Relaxed point defects in Ca2RuO4 (Pbca)

Each is one defect in a periodic cell, named by the atoms that it adds and removes. Nearby atoms may have rearranged, and its site needn't be the most stable one. Unless it was free, the lattice is the bulk crystal's, which may come from another functional.

One O vacancy (Ca32O63Ru16), relaxed in r2SCAN:
111
Lattice="0 11.4592 0 -10.7092 -5.7296 0 -21.4184 -11.4592 11.631" pbc="T T T"
Ru -8.024 -2.848 0.017
Ru -10.709 -0.001 0.003
Ru -5.348 0.014 0.005
Ru -8.033 2.875 0.008
Ru -2.669 2.87 0.003
Ru -2.674 8.586 0.002
Ru -0.011 11.45 0.002
O -3.691 -1.131 0.339
O -9.69 1.736 0.338
O -4.335 1.754 0.345
O -3.701 4.603 0.332
O -4.342 7.463 0.339
O -9.69 -3.997 0.366
O -9.039 -1.111 0.368
O -9.054 4.608 0.351
Ca -13.424 -5.332 1.702
Ca -10.693 -2.461 1.717
Ca -5.332 -2.469 1.712
Ca -13.394 0.373 1.714
Ca -8.023 0.409 1.728
Ca -10.712 3.227 1.708
Ca -5.353 3.256 1.725
Ca -8.037 6.134 1.708
O -11.163 -5.909 1.89
O -12.971 -2.997 1.918
O -7.602 -2.999 1.914
O -11.112 -0.129 1.919
O -5.736 -0.126 1.924
O -12.993 2.707 1.914
O -7.637 2.744 1.925
O -5.761 5.591 1.913
O -13.751 -5.891 3.906
O -10.246 -3.075 3.892
O -15.624 -3.01 3.914
O -13.803 -0.124 3.918
O -8.445 -0.136 3.915
O -15.675 2.724 3.915
O -10.315 2.743 3.921
O -8.511 5.664 3.904
Ca -10.802 -5.367 4.012
Ca -16.029 -5.32 4.126
Ca -13.36 -2.468 4.138
Ca -7.995 -2.462 4.102
Ca -16.073 0.383 4.124
Ca -10.729 0.395 4.134
Ca -13.389 3.228 4.111
Ca -8.033 3.306 4.135
O -17.096 -1.169 5.435
O -17.054 -6.825 5.486
O -17.738 -3.973 5.48
O -12.322 -4.046 5.464
O -11.769 -1.142 5.468
O -12.371 1.74 5.487
O -17.748 1.783 5.506
O -11.683 4.64 5.51
Ru -21.32 -8.71 5.797
Ru -16.056 -8.577 5.827
Ru -18.733 -5.72 5.816
Ru -13.365 -5.743 5.826
Ru -16.064 -2.851 5.826
Ru -21.422 -2.842 5.835
Ru -13.392 0.003 5.835
Ru -18.859 0.104 5.803
O -19.725 -7.483 6.149
O -14.385 -7.48 6.158
O -20.413 -4.604 6.183
O -15.008 -4.592 6.175
O -19.794 -1.691 6.173
O -14.407 -1.737 6.183
O -15.072 1.133 6.177
Ca -24.043 -8.984 7.509
Ca -21.396 -6.194 7.493
Ca -16.046 -6.086 7.533
Ca -24.096 -3.262 7.531
Ca -18.776 -3.252 7.518
Ca -16.171 -0.363 7.488
Ca -21.38 -0.346 7.537
Ca -18.672 -8.854 7.572
O -23.67 -11.32 7.735
O -21.689 -8.644 7.712
O -23.659 -5.604 7.734
O -18.336 -5.604 7.734
O -21.828 -2.671 7.742
O -16.515 -2.701 7.732
O -18.538 0.255 7.723
O -16.427 -8.42 7.752
O -26.36 -11.299 9.729
O -24.472 -8.448 9.712
O -19.142 -8.415 9.748
O -26.413 -5.593 9.701
O -21.019 -5.607 9.716
O -24.493 -2.737 9.725
O -19.149 -2.719 9.726
O -21.023 0.136 9.733
Ca -24.081 -11.855 9.922
Ca -26.76 -8.956 9.919
Ca -24.121 -6.108 9.918
Ca -18.742 -6.084 9.946
Ca -21.424 -3.266 9.916
Ca -26.764 -3.242 9.941
Ca -18.756 -0.377 9.934
Ca -21.403 -8.992 9.95
O -27.782 -13.184 11.301
O -28.423 -10.316 11.306
O -23.086 -10.335 11.291
O -27.795 -7.465 11.296
O -22.425 -7.47 11.299
O -28.44 -4.595 11.289
O -23.084 -4.614 11.29
O -22.431 -1.754 11.283
Ru -26.785 -5.729 11.63
